Relaxed structures from a DFT study of CHCHCHC adsorbed on Al-terminated Al3Ti(110)

They can include metastable forms and reference structures, such as a clean host or a free molecule. Learned potentials proposed many of the starting structures, and made any amorphous part.

A slab (Al66C4H3Ti18), relaxed in rev-vdW-DF2 with the first 48 atoms held:
91
Lattice="10.842 0 0 -2.7105 12.9145 0 0 0 25" pbc="T T F"
Al 1.355 2.152 6
Al 4.066 2.152 6
Al 6.776 2.152 6
Al 9.487 2.152 6
Al -1.355 6.457 6
Al 1.355 6.457 6
Al 4.066 6.457 6
Al 6.776 6.457 6
Al -1.355 10.762 6
Al 1.355 10.762 6
Al 4.066 10.762 6
Al 6.776 10.762 6
Al 0 0 7.355
Ti 2.711 0 7.355
Al 5.421 0 7.355
Ti 8.132 0 7.355
Ti 0 4.305 7.355
Al 2.71 4.305 7.355
Ti 5.421 4.305 7.355
Al 8.132 4.305 7.355
Al 0 8.61 7.355
Ti 2.711 8.61 7.355
Al 5.421 8.61 7.355
Ti 8.131 8.61 7.355
Al 1.355 2.152 8.71
Al 4.066 2.152 8.71
Al 6.776 2.152 8.71
Al 9.487 2.152 8.71
Al -1.355 6.457 8.71
Al 1.355 6.457 8.71
Al 4.066 6.457 8.71
Al 6.776 6.457 8.71
Al -1.355 10.762 8.71
Al 1.355 10.762 8.71
Al 4.066 10.762 8.71
Al 6.776 10.762 8.71
Ti 0 0 10.066
Al 2.711 0 10.066
Ti 5.421 0 10.066
Al 8.132 0 10.066
Al 0 4.305 10.066
Ti 2.71 4.305 10.066
Al 5.421 4.305 10.066
Ti 8.132 4.305 10.066
Ti 0 8.61 10.066
Al 2.711 8.61 10.066
Ti 5.421 8.61 10.066
Al 8.131 8.61 10.066
Al 1.36 2.148 11.405
Al 9.482 2.148 11.406
Al -1.353 6.454 11.405
Al 1.354 6.454 11.406
Al 4.068 6.465 11.417
Al 6.772 6.464 11.417
Al -1.354 10.755 11.406
Al 1.355 10.764 11.406
Al 4.066 10.763 11.408
Al 6.774 10.755 11.407
Al 6.762 2.149 11.464
Al 4.08 2.15 11.464
Ti -0.001 4.287 12.774
Ti 5.42 4.385 12.822
Ti 2.712 8.601 12.797
Ti 8.128 8.591 12.793
Ti -0.008 12.905 12.775
Ti 5.427 12.903 12.779
Al 2.689 4.246 12.902
Al 8.153 4.248 12.902
Al 5.421 8.617 12.924
Al 2.708 12.91 12.89
Al 8.131 12.883 12.946
Al -0.001 8.595 12.972
Al 1.327 2.118 14.064
Al 9.512 2.119 14.063
Al -1.328 6.419 14.06
Al 1.327 6.42 14.06
Al 3.984 6.549 14.112
Al 6.857 6.549 14.114
Al -1.352 10.754 14.063
Al 1.349 10.766 14.062
Al 4.064 10.769 14.068
Al 6.779 10.756 14.066
Al 3.99 2.081 14.168
Al 6.85 2.081 14.168
C 5.42 5.217 14.701
C 5.419 2.304 15.604
C 5.422 4.796 16.071
H 5.42 1.364 16.183
C 5.422 3.463 16.453
H 5.424 5.534 16.883
H 5.425 3.277 17.535

A slab (Al66C4H3Ti18), relaxed in rev-vdW-DF2 with the first 48 atoms held:
91
Lattice="10.842 0 0 -2.7105 12.9145 0 0 0 25" pbc="T T F"
Al 1.355 2.152 6
Al 4.066 2.152 6
Al 6.776 2.152 6
Al 9.487 2.152 6
Al -1.355 6.457 6
Al 1.355 6.457 6
Al 4.066 6.457 6
Al 6.776 6.457 6
Al -1.355 10.762 6
Al 1.355 10.762 6
Al 4.066 10.762 6
Al 6.776 10.762 6
Al 0 0 7.355
Ti 2.711 0 7.355
Al 5.421 0 7.355
Ti 8.132 0 7.355
Ti 0 4.305 7.355
Al 2.71 4.305 7.355
Ti 5.421 4.305 7.355
Al 8.132 4.305 7.355
Al 0 8.61 7.355
Ti 2.711 8.61 7.355
Al 5.421 8.61 7.355
Ti 8.131 8.61 7.355
Al 1.355 2.152 8.71
Al 4.066 2.152 8.71
Al 6.776 2.152 8.71
Al 9.487 2.152 8.71
Al -1.355 6.457 8.71
Al 1.355 6.457 8.71
Al 4.066 6.457 8.71
Al 6.776 6.457 8.71
Al -1.355 10.762 8.71
Al 1.355 10.762 8.71
Al 4.066 10.762 8.71
Al 6.776 10.762 8.71
Ti 0 0 10.066
Al 2.711 0 10.066
Ti 5.421 0 10.066
Al 8.132 0 10.066
Al 0 4.305 10.066
Ti 2.71 4.305 10.066
Al 5.421 4.305 10.066
Ti 8.132 4.305 10.066
Ti 0 8.61 10.066
Al 2.711 8.61 10.066
Ti 5.421 8.61 10.066
Al 8.131 8.61 10.066
Al 1.353 2.152 11.413
Al 4.059 2.158 11.394
Al 6.778 2.168 11.379
Al 9.489 2.167 11.4
Al 4.061 6.448 11.402
Al -1.356 6.465 11.409
Al 1.358 6.462 11.404
Al 6.773 6.46 11.405
Al 4.056 10.734 11.442
Al -1.359 10.769 11.405
Al 6.776 10.751 11.386
Al 1.359 10.749 11.454
Ti 2.716 8.572 12.732
Ti 2.666 0.015 12.765
Al 5.304 0.008 12.801
Ti 0.013 4.33 12.771
Ti 5.426 4.28 12.796
Ti 8.144 8.601 12.768
Ti 8.03 0.014 12.902
Al 8.157 4.352 12.948
Al 5.435 8.577 12.937
Al 10.809 0.028 12.977
Al 2.713 4.324 12.961
Al 0.019 8.63 12.983
Al 6.802 2.219 14.049
Al 6.85 10.697 14.028
Al -1.367 10.782 14.049
Al 1.356 2.164 14.063
Al 4.031 2.17 14.05
Al 9.533 2.251 14.05
Al 6.79 6.441 14.069
Al -1.343 6.471 14.068
Al 1.368 6.469 14.057
Al 4.082 6.459 14.063
Al 4.185 10.736 14.163
Al 1.272 10.84 14.153
C 6.758 0.067 14.453
C 2.761 10.646 15.564
C 6.2 0.067 15.787
H 2.57 9.732 16.14
C 2.908 11.86 16.337
H 6.29 0.963 16.417
H 2.572 11.895 17.381

A slab (Al66C4H3Ti18), relaxed in rev-vdW-DF2 with the first 48 atoms held:
91
Lattice="10.842 0 0 -2.7105 12.9145 0 0 0 25" pbc="T T F"
Al 1.355 2.152 6
Al 4.066 2.152 6
Al 6.776 2.152 6
Al 9.487 2.152 6
Al -1.355 6.457 6
Al 1.355 6.457 6
Al 4.066 6.457 6
Al 6.776 6.457 6
Al -1.355 10.762 6
Al 1.355 10.762 6
Al 4.066 10.762 6
Al 6.776 10.762 6
Al 0 0 7.355
Ti 2.711 0 7.355
Al 5.421 0 7.355
Ti 8.132 0 7.355
Ti 0 4.305 7.355
Al 2.71 4.305 7.355
Ti 5.421 4.305 7.355
Al 8.132 4.305 7.355
Al 0 8.61 7.355
Ti 2.711 8.61 7.355
Al 5.421 8.61 7.355
Ti 8.131 8.61 7.355
Al 1.355 2.152 8.71
Al 4.066 2.152 8.71
Al 6.776 2.152 8.71
Al 9.487 2.152 8.71
Al -1.355 6.457 8.71
Al 1.355 6.457 8.71
Al 4.066 6.457 8.71
Al 6.776 6.457 8.71
Al -1.355 10.762 8.71
Al 1.355 10.762 8.71
Al 4.066 10.762 8.71
Al 6.776 10.762 8.71
Ti 0 0 10.066
Al 2.711 0 10.066
Ti 5.421 0 10.066
Al 8.132 0 10.066
Al 0 4.305 10.066
Ti 2.71 4.305 10.066
Al 5.421 4.305 10.066
Ti 8.132 4.305 10.066
Ti 0 8.61 10.066
Al 2.711 8.61 10.066
Ti 5.421 8.61 10.066
Al 8.131 8.61 10.066
Al 4.067 2.145 11.413
Al 1.363 2.155 11.409
Al 6.771 2.151 11.406
Al 9.498 2.156 11.406
Al 9.487 6.427 11.399
Al 1.363 6.455 11.397
Al 4.079 6.459 11.405
Al -1.364 10.784 11.399
Al 1.364 10.765 11.406
Al 4.07 10.762 11.413
Al 6.767 10.784 11.389
Al 6.798 6.454 11.472
Ti 8.118 0.04 12.788
Ti 0.015 4.335 12.778
Ti 5.413 4.3 12.767
Al 0.104 8.607 12.846
Ti 2.741 8.607 12.784
Ti 8.197 8.636 12.763
Ti -0.008 12.88 12.807
Al 8.113 4.258 12.871
Al 5.413 0.01 12.98
Al 10.825 0.036 12.967
Al 2.72 4.281 12.951
Al 5.446 8.623 12.975
Al 1.422 6.419 14.046
Al 6.731 10.846 14.035
Al 1.351 2.155 14.067
Al 4.056 2.155 14.067
Al 6.756 2.176 14.069
Al 9.494 2.192 14.073
Al 4.074 6.449 14.052
Al -1.389 10.758 14.092
Al 1.383 10.764 14.064
Al 4.064 10.772 14.067
Al -1.302 6.303 14.214
Al 6.738 6.484 14.201
C -1.481 8.544 14.352
C 8.041 6.27 15.691
C -1.128 8.152 15.689
H -0.3 8.613 16.239
H 7.825 5.353 16.256
C 9.011 7.101 16.323
H 9.372 6.816 17.319
